Relaxed structures from a DFT study of the (104)[010] symmetric tilt grain boundary in C11b WSi2

They can include metastable forms and reference structures, such as a clean host or a free molecule. Learned potentials proposed many of the starting structures, and made any amorphous part.

One form of the boundary (116 Si and 58 W atoms), relaxed in r2SCAN:
174
Lattice="6.4232 0 0 3.2116 15.0309 0 0 0 24.854" pbc="T T T"
W 2.407 9.347 0.15
W 5.622 9.348 0.15
Si 4.015 11.396 0.477
Si 7.226 11.395 0.465
Si 5.622 13.444 0.799
Si 8.83 13.445 0.798
W 0.804 0.471 1.055
W 4.014 0.472 1.057
Si 2.408 2.507 1.34
Si 5.621 2.506 1.333
Si 4 4.571 1.612
Si 7.24 4.572 1.612
W 2.409 6.6 1.848
W 5.62 6.606 1.845
Si 4.016 8.677 2.087
Si 7.225 8.675 2.089
Si 2.406 10.746 2.403
Si 5.622 10.748 2.406
W 4.011 12.746 2.721
W 7.23 12.747 2.725
Si 5.62 14.728 3.045
Si 8.832 14.729 3.047
Si 0.8 1.773 3.286
Si 4.017 1.773 3.287
W 5.62 3.906 3.546
W 2.409 3.884 3.635
Si 4.022 5.941 3.851
Si 7.219 5.942 3.85
Si 2.409 8.001 4.017
Si 5.62 7.993 4.021
W 4.009 10.019 4.257
W 7.232 10.019 4.26
Si 5.621 11.994 4.833
Si 8.831 12.031 4.806
W 2.408 1.057 5.174
W 5.621 1.083 5.189
Si 4.039 13.994 5.167
Si 7.201 13.996 5.167
Si 4.224 3.167 5.408
Si 7.017 3.167 5.409
Si 2.409 5.562 5.826
Si 5.62 5.443 5.986
W 4.03 7.427 5.993
W 7.211 7.428 5.993
Si 2.409 9.386 6.128
Si 5.62 9.405 6.121
W 2.409 3.442 6.923
Si 0.789 1.538 7.151
Si 4.029 1.538 7.151
Si 8.832 14.528 7.244
Si 5.621 14.556 7.267
W 4.019 12.592 7.619
W 7.222 12.591 7.618
Si 2.409 10.677 7.984
Si 5.62 10.672 7.984
Si 4.003 8.377 8.245
Si 7.238 8.378 8.246
W 2.409 6.298 8.379
W 5.62 6.312 8.383
Si 4.073 4.278 8.636
Si 7.167 4.278 8.635
Si 2.409 2.222 9.095
Si 5.621 2.245 9.059
W 0.791 0.178 9.319
W 4.027 0.178 9.318
Si 5.621 13.196 9.55
Si 8.832 13.192 9.55
Si 4.016 11.176 9.858
Si 7.225 11.176 9.858
W 2.409 9.128 10.101
W 5.62 9.111 10.096
Si 4.003 7.01 10.332
Si 7.238 7.01 10.332
Si 2.408 4.937 10.596
Si 5.621 4.969 10.64
W 0.792 2.928 10.974
W 4.025 2.928 10.974
Si 2.409 0.884 11.259
Si 5.62 0.893 11.251
Si 4.014 13.876 11.551
Si 7.226 13.877 11.552
W 5.622 11.831 11.825
W 8.83 11.833 11.825
Si 4.016 9.799 12.066
Si 7.224 9.794 12.06
Si 2.409 7.727 12.324
Si 5.62 7.724 12.323
W 4.013 5.683 12.577
W 7.228 5.684 12.577
Si 2.409 3.636 12.892
Si 5.62 3.635 12.904
Si 0.804 1.586 13.225
Si 4.013 1.587 13.226
W 5.621 14.559 13.484
W 8.831 14.56 13.482
Si 4.014 12.524 13.76
Si 7.227 12.524 13.767
Si 2.395 10.459 14.039
Si 5.635 10.46 14.039
W 4.015 8.425 14.272
W 7.226 8.43 14.275
Si 2.41 6.356 14.516
Si 5.619 6.354 14.514
Si 4.012 4.283 14.833
Si 7.228 4.285 14.83
W 5.624 2.285 15.148
W 2.405 2.284 15.152
Si 0.803 0.302 15.474
Si 4.014 0.303 15.472
Si 5.618 13.257 15.714
Si 8.834 13.258 15.713
W 4.014 11.125 15.973
W 7.226 11.147 16.062
Si 2.416 9.089 16.277
Si 5.613 9.09 16.278
Si 4.015 7.038 16.448
Si 7.226 7.03 16.444
W 2.403 5.012 16.687
W 5.626 5.011 16.684
Si 0.803 3 17.233
Si 4.014 3.037 17.26
Si 2.434 1.035 17.594
Si 5.595 1.037 17.594
W 4.014 13.948 17.616
W 7.226 13.974 17.601
Si 2.617 11.864 17.836
Si 5.411 11.864 17.835
Si 7.226 9.469 18.253
W 2.424 7.603 18.42
W 5.605 7.604 18.42
Si 4.014 9.588 18.413
Si 4.015 5.626 18.548
Si 7.226 5.644 18.555
W 7.226 11.589 19.351
Si 5.606 13.493 19.578
Si 8.846 13.493 19.578
Si 0.803 0.503 19.671
Si 4.014 0.475 19.694
W 2.412 2.44 20.045
W 5.616 2.439 20.046
Si 4.014 4.359 20.411
Si 7.226 4.354 20.411
Si 2.397 6.653 20.673
Si 5.632 6.654 20.672
W 4.014 8.719 20.81
W 7.226 8.733 20.806
Si 2.468 10.753 21.062
Si 5.562 10.752 21.063
Si 4.014 12.786 21.486
Si 7.226 12.809 21.522
W 5.608 14.853 21.745
W 8.843 14.853 21.746
Si 0.803 1.839 21.977
Si 4.014 1.834 21.977
Si 2.41 3.854 22.285
Si 5.619 3.855 22.285
W 4.015 5.92 22.523
W 7.226 5.903 22.528
Si 2.397 8.021 22.759
Si 5.632 8.021 22.759
Si 7.226 10.094 23.023
Si 4.014 10.061 23.067
W 5.61 12.103 23.401
W 8.842 12.103 23.401
Si 4.015 14.138 23.678
Si 7.225 14.146 23.686
Si 2.408 1.154 23.979
Si 5.621 1.155 23.978
W 0.804 3.198 24.252
W 4.013 3.2 24.252
Si 2.41 5.236 24.487
Si 5.618 5.232 24.493
Si 4.015 7.307 24.75
Si 7.226 7.304 24.751

One form of the boundary (56 Si and 28 W atoms), relaxed in r2SCAN:
84
Lattice="3.2116 0 0 0 15.0309 0 0 0 23.7892" pbc="T T T"
W 1.606 8.818 0
Si 0 10.883 0.231
Si 1.606 12.919 0.545
W 0 14.958 0.812
Si 1.606 1.94 1.192
Si 0 3.991 1.547
W 1.606 6.079 1.814
Si 0 8.142 1.948
Si 1.606 10.224 2.144
W 0 12.222 2.482
Si 1.606 14.236 2.739
Si 0 1.272 3.169
W 1.606 3.266 3.472
Si 0 5.315 3.693
Si 1.606 7.662 3.94
W 0 9.605 3.967
Si 1.606 11.499 4.52
Si 0 13.476 4.743
W 1.606 0.371 4.957
Si 1.606 6.335 5.885
Si 1.606 2.518 6.004
W 0 4.394 6.014
Si 0 8.516 6.001
Si 0 14.974 6.748
W 1.606 12.917 6.825
Si 0 10.916 6.939
Si 1.606 9.017 7.724
W 0 6.923 7.843
Si 1.606 4.874 8.016
Si 0 2.796 8.174
W 1.606 0.721 8.498
Si 0 13.647 8.817
Si 1.606 11.627 9.133
W 0 9.633 9.556
Si 1.606 7.589 9.782
Si 0 5.511 9.99
W 1.606 3.46 10.18
Si 0 1.434 10.464
Si 1.606 14.404 10.788
W 0 12.367 11.107
Si 1.606 10.348 11.473
Si 0 8.272 11.731
W 1.606 6.213 11.894
Si 0 4.148 12.125
Si 1.606 2.112 12.439
W 0 0.072 12.707
Si 1.606 13.091 13.087
Si 0 11.04 13.442
W 1.606 8.952 13.709
Si 0 6.889 13.843
Si 1.606 4.806 14.038
W 0 2.808 14.376
Si 1.606 0.795 14.633
Si 0 13.759 15.064
W 1.606 11.764 15.366
Si 0 9.715 15.588
Si 1.606 7.368 15.834
W 0 5.426 15.862
Si 1.606 3.532 16.414
Si 0 1.555 16.637
W 1.606 14.66 16.852
Si 1.606 8.696 17.779
Si 0 6.515 17.895
W 0 10.637 17.908
Si 1.606 12.513 17.899
Si 0 0.057 18.643
W 1.606 2.114 18.72
Si 0 4.115 18.834
Si 1.606 6.014 19.619
W 0 8.108 19.737
Si 1.606 10.157 19.91
Si 0 12.235 20.069
W 1.606 14.31 20.393
Si 0 1.384 20.711
Si 1.606 3.404 21.028
W 0 5.398 21.451
Si 1.606 7.441 21.676
Si 0 9.52 21.884
W 1.606 11.571 22.075
Si 0 13.597 22.359
Si 1.606 0.627 22.683
W 0 2.664 23.001
Si 1.606 4.683 23.367
Si 0 6.759 23.625

One form of the boundary (60 Si and 30 W atoms), relaxed in r2SCAN:
90
Lattice="3.2116 0 0 0 15.0309 0 0 0 25.9011" pbc="T T T"
W 1.606 11.273 0.015
Si 0 13.331 0.288
Si 1.606 0.348 0.618
W 0 2.385 0.843
Si 1.606 4.447 1.119
Si 0 6.494 1.433
W 1.606 8.521 1.662
Si 0 10.557 1.929
Si 1.606 12.656 2.206
W 0 14.68 2.641
Si 1.606 1.699 2.814
Si 0 3.776 3.045
W 1.606 5.811 3.386
Si 0 7.816 3.712
Si 1.606 9.869 3.875
W 0 11.93 4.029
Si 1.606 13.899 4.617
Si 0 1.127 4.773
W 1.606 3.126 4.914
Si 0 5.112 5.341
W 0 9.302 5.824
Si 1.606 11.423 5.836
Si 1.606 7.273 5.992
Si 1.606 14.789 6.989
Si 1.606 3.907 7.146
W 0 1.787 7.157
Si 0 12.628 7.641
W 1.606 10.642 8.067
Si 0 8.642 8.208
Si 1.606 6.384 8.364
W 0 4.415 8.952
Si 1.606 2.353 9.107
Si 0 0.3 9.269
W 1.606 13.326 9.595
Si 0 11.291 9.936
Si 1.606 9.214 10.168
W 0 7.164 10.34
Si 1.606 5.14 10.775
Si 0 3.042 11.052
W 1.606 1.006 11.319
Si 0 14.009 11.548
Si 1.606 11.963 11.862
W 0 9.901 12.138
Si 1.606 7.863 12.363
Si 0 5.816 12.693
W 1.606 3.758 12.966
Si 0 1.7 13.238
Si 1.606 14.683 13.569
W 0 12.646 13.793
Si 1.606 10.584 14.069
Si 0 8.537 14.383
W 1.606 6.509 14.613
Si 0 4.474 14.88
Si 1.606 2.375 15.156
W 0 0.351 15.592
Si 1.606 13.332 15.764
Si 0 11.255 15.996
W 1.606 9.22 16.336
Si 0 7.215 16.663
Si 1.606 5.162 16.825
W 0 3.101 16.979
Si 1.606 1.132 17.568
Si 0 13.904 17.723
W 1.606 11.905 17.864
Si 0 9.918 18.291
Si 1.606 3.608 18.786
W 0 5.728 18.775
Si 1.606 7.758 18.943
Si 1.606 0.242 19.94
Si 1.606 11.123 20.096
W 0 13.244 20.108
Si 0 2.403 20.591
W 1.606 4.389 21.018
Si 0 6.389 21.159
Si 1.606 8.647 21.315
W 0 10.616 21.903
Si 1.606 12.678 22.057
Si 0 14.731 22.22
W 1.606 1.705 22.546
Si 0 3.74 22.887
Si 1.606 5.817 23.118
W 0 7.867 23.29
Si 1.606 9.891 23.726
Si 0 11.989 24.002
W 1.606 14.025 24.269
Si 0 1.022 24.499
Si 1.606 3.068 24.813
W 0 5.13 25.089
Si 1.606 7.168 25.314
Si 0 9.215 25.644

One form of the boundary (60 Si and 30 W atoms), relaxed in r2SCAN:
90
Lattice="3.2116 0 0 0 15.0309 0 0 0 25.4295" pbc="T T T"
Si 0 11.078 0.408
Si 0 0.183 1.015
W 1.606 13.165 1.021
Si 1.606 2.284 1.119
W 0 4.286 1.16
Si 1.606 6.379 1.52
Si 0 8.226 1.976
W 1.606 10.131 2.094
Si 0 2.741 3.126
Si 1.606 4.784 3.113
Si 0 13.723 3.102
W 1.606 0.676 3.202
Si 1.606 11.918 3.645
W 1.606 7.73 3.995
Si 0 9.881 4.017
Si 0 5.638 4.812
W 1.606 3.293 5.088
Si 0 1.272 5.219
Si 1.606 14.252 5.405
W 0 12.105 5.632
Si 1.606 10.013 5.985
Si 0 7.875 6.202
W 1.606 5.973 6.725
Si 0 3.954 6.969
Si 1.606 1.89 7.25
W 0 14.864 7.409
Si 1.606 12.851 7.63
Si 0 10.785 7.915
W 1.606 8.747 8.189
Si 0 6.698 8.569
Si 1.606 4.601 8.907
W 0 2.562 9.233
Si 1.606 0.539 9.437
Si 0 13.53 9.654
W 1.606 11.491 9.835
Si 0 9.433 10.104
Si 1.606 7.359 10.458
W 0 5.3 10.798
Si 1.606 3.275 11.167
Si 0 1.226 11.545
W 1.606 14.22 11.665
Si 0 12.182 11.819
Si 1.606 10.112 12.012
W 0 8.1 12.351
Si 1.606 6.058 12.653
Si 0 3.953 13.123
W 1.606 1.866 13.736
Si 0 14.848 13.73
Si 1.606 12.747 13.834
W 0 10.745 13.875
Si 1.606 8.652 14.235
Si 0 6.805 14.691
W 1.606 4.9 14.808
Si 0 1.308 15.816
Si 1.606 10.247 15.828
Si 0 12.29 15.841
W 1.606 14.355 15.917
Si 1.606 3.113 16.36
Si 0 5.15 16.732
W 1.606 7.301 16.709
Si 0 9.393 17.527
W 1.606 11.738 17.803
Si 0 13.759 17.934
Si 1.606 0.779 18.12
W 0 2.926 18.346
Si 1.606 5.017 18.699
Si 0 7.156 18.917
W 1.606 9.058 19.44
Si 0 11.077 19.684
Si 1.606 13.141 19.965
W 0 0.167 20.124
Si 1.606 2.18 20.344
Si 0 4.246 20.629
W 1.606 6.284 20.904
Si 0 8.333 21.283
Si 1.606 10.43 21.621
W 0 12.468 21.947
Si 1.606 14.492 22.152
Si 0 1.501 22.369
W 1.606 3.54 22.55
Si 0 5.598 22.819
Si 1.606 7.672 23.173
W 0 9.731 23.513
Si 1.606 11.755 23.881
Si 0 13.805 24.259
W 1.606 0.81 24.379
Si 0 2.849 24.534
Si 1.606 4.919 24.727
W 0 6.931 25.066
Si 1.606 8.973 25.368

One form of the boundary (60 Si and 30 W atoms), relaxed in r2SCAN:
90
Lattice="3.2116 0 0 0 15.0309 0 0 0 25.5516" pbc="T T T"
Si 1.606 0.737 0.311
Si 0 2.817 0.72
W 1.606 4.827 1.029
Si 0 6.86 1.19
Si 1.606 8.875 1.371
W 0 10.921 1.523
Si 1.606 12.969 1.789
Si 0 0.061 2.135
W 1.606 2.117 2.682
Si 0 4.148 3.046
Si 1.606 6.187 3.33
W 0 8.214 3.39
Si 1.606 10.218 3.517
Si 0 12.254 3.644
W 1.606 14.311 3.914
Si 0 1.264 4.459
Si 1.606 3.538 5.158
W 0 5.559 5.488
Si 1.606 7.599 5.541
Si 0 9.67 5.555
W 1.606 11.692 5.566
Si 0 13.688 5.583
Si 0 1.272 6.771
W 1.606 14.246 7.26
Si 0 12.209 7.5
Si 1.606 10.161 7.591
Si 1.606 6.074 7.707
W 0 8.148 7.693
Si 0 3.997 8.025
W 1.606 1.97 8.589
Si 0 14.997 9.05
Si 1.606 12.889 9.367
W 0 10.837 9.598
Si 1.606 8.783 9.718
Si 0 6.757 9.878
W 1.606 4.731 10.067
Si 0 2.727 10.443
Si 1.606 0.644 10.859
W 0 13.591 11.249
Si 1.606 11.528 11.534
Si 0 9.483 11.786
W 1.606 7.468 11.932
Si 0 5.447 12.077
Si 1.606 3.409 12.377
W 0 1.334 12.711
Si 1.606 14.293 13.086
Si 0 12.214 13.496
W 1.606 10.204 13.805
Si 0 8.171 13.966
Si 1.606 6.156 14.147
W 0 4.11 14.298
Si 1.606 2.062 14.565
Si 0 14.97 14.91
W 1.606 12.913 15.458
Si 0 10.883 15.822
Si 1.606 8.844 16.106
W 0 6.817 16.166
Si 1.606 4.812 16.293
Si 0 2.777 16.42
W 1.606 0.72 16.689
Si 0 13.767 17.235
Si 1.606 11.493 17.934
W 1.606 3.339 18.342
Si 0 5.361 18.33
Si 1.606 7.431 18.317
W 0 9.472 18.264
Si 0 1.343 18.359
Si 0 13.759 19.546
W 1.606 0.785 20.036
Si 0 2.822 20.276
Si 1.606 4.87 20.367
W 0 6.883 20.469
Si 1.606 8.957 20.483
Si 0 11.034 20.801
W 1.606 13.061 21.364
Si 0 0.034 21.826
Si 1.606 2.142 22.143
W 0 4.194 22.374
Si 1.606 6.248 22.494
Si 0 8.274 22.654
W 1.606 10.3 22.842
Si 0 12.304 23.219
Si 1.606 14.387 23.635
W 0 1.44 24.025
Si 1.606 3.503 24.309
Si 0 5.548 24.561
W 1.606 7.563 24.708
Si 0 9.583 24.853
Si 1.606 11.622 25.152
W 0 13.697 25.487

The cleaved cell (56 Si and 28 W atoms), relaxed in r2SCAN:
84
Lattice="3.2116 0 0 0 15.0309 0 0 0 36.789" pbc="T T F"
Si 0.002 8.356 6.91
Si 1.608 6.238 7.102
W 0.002 4.192 7.488
Si 1.608 2.217 7.672
Si 0.002 15.008 7.888
Si 0.002 11.086 8.434
W 1.608 13.033 8.357
Si 1.608 8.904 8.746
W 0.002 6.874 9.068
Si 1.608 4.826 9.32
Si 0.002 2.795 9.576
W 1.608 0.75 9.846
Si 0.002 13.718 10.175
Si 1.608 11.673 10.44
W 0.002 9.634 10.691
Si 1.608 7.593 10.977
Si 0.002 5.52 11.26
W 1.608 3.471 11.544
Si 0.002 1.426 11.795
Si 1.608 14.403 12.128
W 0.002 12.358 12.453
Si 1.608 10.332 12.688
Si 0.002 8.275 12.954
W 1.608 6.228 13.163
Si 0.002 4.16 13.434
Si 1.608 2.112 13.761
W 0.002 0.069 14.05
Si 1.608 13.077 14.405
Si 0.002 11.026 14.716
W 1.608 8.944 14.964
Si 0.002 6.898 15.111
Si 1.608 4.818 15.324
W 0.002 2.818 15.694
Si 1.608 0.792 15.954
Si 0.002 13.753 16.383
W 1.608 11.747 16.681
Si 0.002 9.702 16.865
W 0.002 5.442 17.147
Si 1.608 7.387 17.111
Si 1.608 3.547 17.709
Si 0.002 1.561 17.934
W 1.608 14.655 18.174
Si 1.608 8.692 19.076
Si 0.002 6.522 19.187
W 0.002 10.628 19.202
Si 1.608 12.503 19.219
Si 0.002 0.081 19.935
W 1.608 2.13 19.996
Si 0.002 4.134 20.111
Si 1.608 6.033 20.914
W 0.002 8.111 21.041
Si 1.608 10.149 21.219
Si 0.002 12.216 21.363
W 1.608 14.286 21.642
Si 0.002 1.396 21.978
Si 1.608 3.418 22.29
W 0.002 5.417 22.737
Si 1.608 7.455 22.999
Si 0.002 9.515 23.217
W 1.608 11.563 23.382
Si 0.002 13.588 23.636
Si 1.608 0.618 23.926
W 0.002 2.661 24.221
Si 1.608 4.692 24.644
Si 0.002 6.768 24.953
W 1.608 8.833 25.133
Si 0.002 10.884 25.367
Si 1.608 12.93 25.627
W 0.002 14.968 25.836
Si 1.608 1.974 26.18
Si 0.002 3.993 26.579
W 1.608 6.07 26.895
Si 0.002 8.136 27.131
Si 1.608 10.199 27.348
W 0.002 12.264 27.584
Si 1.608 14.307 27.825
Si 0.002 1.283 28.107
W 1.608 3.217 28.381
Si 0.002 5.251 28.827
Si 1.608 7.566 29.053
W 0.002 9.54 29.177
Si 1.608 11.551 29.592
Si 0.002 13.727 29.733
W 1.608 0.66 29.879

The cleaved cell (56 Si and 28 W atoms), relaxed in r2SCAN:
84
Lattice="3.2116 0 0 0 15.0309 0 0 0 36.789" pbc="T T F"
Si 1.608 8.851 6.867
W 0.002 6.913 7.141
Si 1.608 4.927 7.292
Si 0.002 2.683 7.509
W 1.608 0.705 7.999
Si 0.002 13.789 8.224
Si 1.608 11.684 8.46
W 0.002 9.63 8.756
Si 1.608 7.579 9.006
Si 0.002 5.523 9.214
W 1.608 3.478 9.46
Si 0.002 1.403 9.804
Si 1.608 14.409 10.129
W 0.002 12.363 10.442
Si 1.608 10.331 10.693
Si 0.002 8.294 10.953
W 1.608 6.224 11.163
Si 0.002 4.168 11.397
Si 1.608 2.127 11.752
W 0.002 0.088 12.075
Si 1.608 13.091 12.413
Si 0.002 11.034 12.716
W 1.608 8.951 12.968
Si 0.002 6.897 13.098
Si 1.608 4.811 13.304
W 0.002 2.816 13.689
Si 1.608 0.794 13.964
Si 0.002 13.757 14.387
W 1.608 11.75 14.681
Si 0.002 9.703 14.864
W 0.002 5.438 15.131
Si 1.608 7.383 15.103
Si 1.608 3.548 15.713
Si 0.002 1.563 15.951
W 1.608 14.659 16.184
Si 1.608 8.687 17.065
Si 0.002 6.493 17.183
W 0.002 10.627 17.204
Si 1.608 12.5 17.21
Si 0.002 0.068 17.958
W 1.608 2.117 18.025
Si 0.002 4.114 18.173
Si 1.608 6.024 18.905
W 0.002 8.101 19.029
Si 1.608 10.145 19.21
Si 0.002 12.218 19.373
W 1.608 14.294 19.69
Si 0.002 1.377 20.018
Si 1.608 3.398 20.323
W 0.002 5.394 20.728
Si 1.608 7.443 20.975
Si 0.002 9.512 21.194
W 1.608 11.564 21.378
Si 0.002 13.588 21.667
Si 1.608 0.615 21.991
W 0.002 2.652 22.286
Si 1.608 4.68 22.644
Si 0.002 6.767 22.909
W 1.608 8.812 23.102
Si 0.002 10.862 23.348
Si 1.608 12.907 23.642
W 0.002 14.955 23.919
Si 1.608 1.944 24.282
Si 0.002 3.99 24.598
W 1.608 6.081 24.847
Si 0.002 8.117 25.093
Si 1.608 10.189 25.298
W 0.002 12.222 25.547
Si 1.608 14.271 25.855
Si 0.002 1.301 26.296
W 1.608 3.31 26.514
Si 0.002 5.381 26.685
Si 1.608 7.588 27.138
W 0.002 9.541 27.174
Si 1.608 11.447 27.59
Si 0.002 13.489 27.782
W 1.608 0.441 28.132
W 0.002 4.611 28.916
Si 1.608 2.762 29.04
Si 1.608 6.519 29.315
Si 0.002 8.422 29.459
Si 0.002 10.855 29.55
W 1.608 12.825 29.667
Si 0.002 14.76 29.922
